Relaxed structures: P42/mnm MgF2(110) on Cmcm NaAlF4(010)

3 cells of MgF2(110) on 3 of NaAlF4(010), with [1-10] along [10-1]; the film is strained by −1.1% and −3.1% in the plane and +0.9% along its normal. The learned potential PET-MAD placed the film on the substrate, for up to three pairs of terminations. DFT then relaxed up to 6 Å on each side of the interface, with the rest of the substrate held and the rest of the film rigid, and the same atoms of each slab alone.

The interface (18 Al, 144 F, 36 Mg and 18 Na atoms), relaxed in r2SCAN+rVV10:
216
Lattice="3.6063 5.2148 0 -7.2127 5.2148 0 0 0 56" pbc="T T F"
F -0.002 0.036 7.485
F -0.001 2.583 7.495
Na -5.412 3.917 7.477
Na -1.806 3.917 7.477
Na 1.801 3.917 7.477
F -3.608 5.251 7.485
F -0.002 5.251 7.485
F -3.607 7.798 7.495
F -0.001 7.798 7.495
Al 0 1.304 8.7
Al -3.607 6.519 8.7
Al 0 6.519 8.7
F -5.41 6.516 8.794
F -1.804 6.516 8.794
F 1.802 6.516 8.794
F -0.002 2.602 10.006
F -3.607 5.211 9.998
F 0 5.211 9.998
F -3.609 7.816 10.006
F -0.002 7.816 10.006
F -3.607 10.426 9.998
F -5.409 3.912 11.208
F -1.803 3.912 11.208
F 1.803 3.912 11.208
Al -3.606 3.911 11.274
Al 0.001 3.911 11.274
Al -3.606 9.126 11.274
F -3.606 2.666 12.537
F 0 2.666 12.537
F -3.606 5.156 12.537
F 0 5.156 12.537
F -3.606 7.881 12.537
F -3.606 10.371 12.537
Na -1.803 1.304 12.89
Na -5.41 6.519 12.89
Na -1.803 6.519 12.89
Na -3.606 3.911 14.505
Na 0 3.911 14.505
Na -3.606 9.126 14.505
F -1.803 2.549 14.858
F -5.41 5.274 14.858
F -1.803 5.273 14.858
F 1.803 5.273 14.858
F -5.41 7.764 14.858
F -1.803 7.764 14.858
Al -1.803 1.304 16.122
Al -5.41 6.519 16.122
Al -1.803 6.519 16.122
F 0 1.304 16.185
F -3.606 6.518 16.185
F 0 6.518 16.185
F -1.803 2.607 17.389
F 1.803 2.607 17.389
F -5.41 5.215 17.389
F -1.803 5.215 17.389
F 1.803 5.215 17.389
F -1.803 7.822 17.389
F -3.606 3.911 18.592
F 0 3.911 18.592
F -3.606 9.126 18.592
Al -5.41 3.911 18.655
Al -1.803 3.911 18.655
Al 1.803 3.911 18.655
F -1.803 2.666 19.919
F 1.803 2.666 19.919
F -5.41 5.156 19.919
F -1.803 5.156 19.919
F 1.803 5.156 19.919
F -1.803 7.881 19.919
Na 0 1.304 20.273
Na -3.606 6.518 20.273
Na 0 6.518 20.273
Na -5.41 3.911 21.887
Na -1.803 3.911 21.887
Na 1.803 3.911 21.887
F 0 0.059 22.241
F 0 2.549 22.241
F -3.606 5.273 22.241
F 0 5.273 22.241
F -3.606 7.764 22.241
F 0 7.764 22.241
Al 0 1.303 23.513
Al -3.606 6.517 23.499
F -1.805 6.522 23.521
Al -0.004 6.518 23.499
F -5.396 6.548 23.591
F 1.787 6.491 23.595
F -7.168 5.194 24.745
F -3.545 5.179 24.748
F -0.044 2.614 24.755
F -0.114 5.244 24.811
F -3.497 7.772 24.829
F -0.069 7.827 24.784
F 1.801 3.914 25.782
F -1.786 3.799 26.059
Al -3.607 3.92 26.09
Al 0.039 3.9 26.08
F -5.43 4.012 26.064
Al -3.65 9.138 26.081
Na -1.795 6.546 26.639
F -3.469 5.237 27.22
F 0.178 2.653 27.277
F 0.047 5.18 27.312
F 3.423 5.187 27.261
F -3.663 7.883 27.333
F -0.128 7.86 27.275
Na -1.771 1.534 27.536
Na -5.451 6.29 27.634
F -2.147 2.909 29.42
F -4.747 4.752 29.447
F 0.222 1.258 29.546
Mg -3.443 3.827 30.457
F -2.342 5.442 30.579
F 1.478 5.68 30.578
F -0.932 7.423 30.558
Mg -1.02 2.095 30.699
F 0.062 3.708 30.737
Mg -5.854 5.552 30.743
F -4.74 7.175 30.672
F -3.346 9.164 30.704
Mg 1.967 3.821 30.821
Mg -0.433 5.566 30.787
Mg -2.833 7.308 30.802
F -2.28 2.953 32.005
F -4.607 4.668 32.025
F 0.145 1.205 32.09
F -0.429 5.591 32.729
F -2.826 7.298 32.738
F 1.975 3.84 32.753
Mg 0.165 1.22 34.043
Mg -2.245 2.96 33.987
F -0.312 3.12 34.025
Mg -4.631 4.695 33.999
F -2.701 4.855 34.036
F 1.837 6.281 34.046
F -5.111 6.592 34.026
F -2.958 9.753 34.04
Mg 0.764 4.7 34.06
Mg -1.633 6.437 34.064
F -0.564 8.017 34.052
Mg -4.035 8.174 34.06
F 1.97 3.827 35.347
F -0.434 5.565 35.347
F -2.839 7.304 35.347
F 0.166 1.22 36.019
F -2.238 2.959 36.019
F -4.643 4.697 36.019
Mg -1.035 2.09 37.319
F 0.04 3.675 37.32
Mg -3.44 3.829 37.319
Mg 1.97 3.829 37.319
F -2.364 5.414 37.32
Mg -5.844 5.567 37.319
Mg -0.434 5.567 37.319
F 1.495 5.72 37.319
F -4.769 7.152 37.32
Mg -2.839 7.305 37.319
F -0.909 7.458 37.319
F -3.313 9.196 37.319
F 0.167 1.22 38.619
F -2.238 2.958 38.619
F -4.642 4.696 38.619
F 1.969 3.828 39.291
F -0.435 5.566 39.291
F -2.839 7.304 39.291
Mg 0.167 1.221 40.591
Mg -2.238 2.959 40.591
F -0.308 3.112 40.591
Mg -4.642 4.698 40.591
Mg 0.768 4.698 40.591
F -2.712 4.851 40.591
F 1.843 6.283 40.592
Mg -1.636 6.436 40.591
F -5.116 6.589 40.591
F -0.561 8.021 40.592
Mg -4.04 8.174 40.591
F -2.965 9.759 40.592
F 1.97 3.827 41.891
F -0.434 5.565 41.891
F -2.839 7.304 41.891
F 0.166 1.22 42.563
F -2.238 2.959 42.563
F -4.643 4.697 42.563
Mg -1.035 2.09 43.827
Mg -3.439 3.829 43.827
Mg -5.843 5.567 43.827
F 0.037 3.67 43.875
Mg 1.969 3.828 43.921
F -2.367 5.408 43.875
Mg -0.435 5.566 43.921
F 1.498 5.724 43.883
F -4.771 7.147 43.875
Mg -2.839 7.304 43.921
F -0.907 7.463 43.883
F -3.311 9.201 43.883
F 0.171 1.225 45.139
F -2.233 2.964 45.139
F -4.638 4.702 45.139
F 1.963 3.82 45.904
F -0.441 5.558 45.904
F -2.845 7.296 45.904
Mg 0.166 1.218 47.041
Mg -2.238 2.957 47.041
Mg -4.642 4.695 47.041
F -0.336 3.072 47.29
Mg 0.767 4.696 47.33
F -2.74 4.81 47.29
F 1.87 6.316 47.258
Mg -1.638 6.434 47.33
F -5.145 6.549 47.29
F -0.535 8.054 47.258
Mg -4.042 8.172 47.33
F -2.939 9.793 47.258
F 1.977 3.837 48.502
F -0.427 5.575 48.502
F -2.832 7.313 48.502

The strained slab of P42/mnm MgF2(110) alone (72 F and 36 Mg atoms), relaxed in r2SCAN+rVV10:
108
Lattice="3.6063 5.2148 0 -7.2127 5.2148 0 0 0 33.6" pbc="T T F"
F 0.206 1.288 7.254
F -2.198 3.026 7.254
F -4.601 4.765 7.254
Mg -1.054 2.075 8.407
Mg -3.458 3.814 8.407
Mg -5.862 5.552 8.407
F 1.445 5.658 8.37
F -0.959 7.396 8.369
F -3.363 9.135 8.369
F 0.047 3.689 8.607
F -2.357 5.427 8.608
F -4.761 7.166 8.607
Mg 1.957 3.816 8.698
Mg -0.448 5.554 8.699
Mg -2.852 7.292 8.698
F 0.103 1.141 9.844
F -2.301 2.879 9.844
F -4.705 4.618 9.844
F 1.997 3.87 10.609
F -0.407 5.609 10.609
F -2.812 7.347 10.608
Mg 0.16 1.215 11.825
Mg -2.244 2.954 11.824
F -0.307 3.119 11.832
Mg -4.649 4.692 11.824
F -2.711 4.857 11.832
F -5.116 6.596 11.832
Mg 0.768 4.702 11.92
F 1.84 6.281 11.91
Mg -1.636 6.44 11.92
F -0.564 8.019 11.91
Mg -4.041 8.179 11.92
F -2.968 9.758 11.91
F 1.963 3.823 13.188
F -0.441 5.561 13.188
F -2.846 7.3 13.188
F 0.159 1.216 13.86
F -2.245 2.955 13.86
F -4.649 4.693 13.86
Mg -1.042 2.086 15.16
F 0.033 3.671 15.161
Mg -3.446 3.825 15.16
Mg 1.963 3.825 15.16
F -2.371 5.41 15.161
Mg -5.851 5.563 15.16
Mg -0.441 5.563 15.16
F 1.488 5.716 15.16
F -4.776 7.148 15.161
Mg -2.846 7.301 15.16
F -0.916 7.454 15.16
F -3.32 9.192 15.16
F 0.16 1.216 16.46
F -2.245 2.954 16.46
F -4.649 4.692 16.46
F 1.962 3.824 17.132
F -0.442 5.562 17.132
F -2.846 7.301 17.132
Mg 0.16 1.217 18.432
Mg -2.244 2.955 18.432
F -0.315 3.108 18.432
Mg -4.649 4.694 18.432
Mg 0.761 4.694 18.432
F -2.719 4.847 18.432
F 1.836 6.279 18.433
Mg -1.643 6.432 18.432
F -5.123 6.585 18.432
F -0.568 8.017 18.433
Mg -4.047 8.17 18.432
F -2.972 9.755 18.433
F 1.963 3.823 19.732
F -0.441 5.561 19.732
F -2.846 7.3 19.732
F 0.159 1.216 20.404
F -2.245 2.955 20.404
F -4.649 4.693 20.404
Mg -1.042 2.086 21.668
F 0.031 3.666 21.716
Mg -3.446 3.825 21.668
F -2.374 5.404 21.716
Mg -5.85 5.563 21.668
F 1.491 5.72 21.724
F -4.778 7.143 21.716
F -0.913 7.459 21.724
F -3.318 9.197 21.724
Mg 1.962 3.824 21.762
Mg -0.442 5.562 21.762
Mg -2.846 7.3 21.762
F 0.164 1.221 22.98
F -2.24 2.96 22.98
F -4.644 4.698 22.98
F 1.956 3.816 23.745
F -0.448 5.554 23.745
F -2.852 7.292 23.745
Mg 0.16 1.214 24.882
Mg -2.245 2.953 24.882
Mg -4.649 4.691 24.882
F -0.343 3.068 25.131
F -2.747 4.806 25.131
F 1.863 6.312 25.099
F -5.152 6.545 25.131
F -0.542 8.05 25.099
F -2.946 9.789 25.099
Mg 0.76 4.691 25.171
Mg -1.645 6.43 25.171
Mg -4.049 8.168 25.171
F 1.97 3.833 26.343
F -0.434 5.571 26.343
F -2.838 7.309 26.343
